Relaxed structures from a DFT study of these cases:
- bulk wurtzite AlN; stress-free
- bulk bcc W; stress-free
- a shorted capacitor of wurtzite AlN (0001) between W(110) electrodes; 6 cation planes thick, bcc W strained to fit the film, abrupt single-domain model

They can include metastable forms, forms that only their symmetry keeps from distorting, and reference structures, such as a clean host or a free molecule. Many lattices were held, and may come from another functional. Learned potentials proposed many of the starting structures, and made any amorphous part.

A periodic stack of film and electrode (30 Al, 30 N and 30 W atoms), relaxed in r2SCAN+rVV10 with its third lattice vector free:
90
Lattice="0 5.3705 0 -7.7517 2.6853 0 4.2608 -0.9383 26.6167" pbc="T T T"
Al -4.615 2.616 0.017
Al -3.071 5.35 0.017
N -4.622 2.674 1.886
N -1.515 2.693 1.863
N -6.188 5.33 1.86
N -3.065 5.34 1.911
N 0.042 5.349 1.867
Al -1.517 0.887 2.46
Al -6.173 3.557 2.491
Al -3.064 3.563 2.495
Al 0.032 3.562 2.479
Al -4.625 6.234 2.465
N -1.511 0.88 4.354
N -6.168 3.561 4.369
N -3.065 3.554 4.376
N 0.037 3.562 4.362
N -4.623 6.245 4.356
Al -4.618 2.662 4.971
Al -1.511 2.664 4.971
Al -6.167 5.352 4.972
Al -3.065 5.353 4.957
Al 0.033 5.352 4.968
N -3.064 5.353 6.846
N -4.618 2.666 6.858
N -1.51 2.665 6.857
N 0.036 5.349 6.851
N -6.165 5.351 6.857
Al -1.513 0.873 7.456
Al -6.171 3.562 7.463
Al -3.063 3.562 7.453
Al 0.039 3.563 7.464
Al -4.612 6.246 7.459
N -1.508 0.869 9.337
N -3.063 3.56 9.339
N -4.609 6.249 9.344
N -6.177 3.568 9.353
N 0.042 3.566 9.352
Al -4.622 2.674 9.941
Al -1.51 2.657 9.941
Al -3.056 5.35 9.947
Al -6.157 5.36 9.958
Al 0.03 5.35 9.968
N -1.511 2.644 11.817
N -4.64 2.685 11.819
N -3.054 5.343 11.832
N 1.6 2.689 11.854
N 0.024 5.348 11.88
Al -1.527 0.87 12.519
Al 1.56 0.909 12.493
Al -3.078 3.527 12.453
Al 0.029 3.544 12.483
Al -4.575 6.281 12.47
W -0.236 4.955 15.013
W 2.412 0.415 15.08
W -2.879 1.393 15.07
W -0.289 2.281 15.076
W 2.33 3.108 15.062
W -2.81 4.076 15.122
W 1.053 1.353 17.277
W -4.114 2.253 17.31
W -1.524 3.151 17.283
W 1.047 4.047 17.285
W -4.12 4.947 17.301
W -1.521 5.84 17.299
W 2.341 0.466 19.534
W -0.231 2.255 19.54
W 2.342 3.151 19.534
W -2.82 4.044 19.547
W -0.235 4.94 19.518
W -2.818 6.73 19.542
W 1.052 1.353 21.756
W -4.106 2.228 21.788
W -1.525 3.173 21.769
W 1.066 4.041 21.775
W -4.12 4.921 21.777
W -1.533 5.86 21.783
W 2.382 0.337 23.994
W -0.258 2.369 23.992
W 2.28 3.06 23.995
W -2.84 4.078 23.962
W -0.248 5.055 24.012
W -2.8 6.707 23.963
N -1.918 2.568 25.866
N -3.426 5.337 25.913
N 1.166 2.638 25.966
N 2.708 -0.027 26.127
N -0.347 5.268 26.142
Al -3.487 1.747 26.605
Al 2.735 1.753 26.581
Al -1.893 4.396 26.586
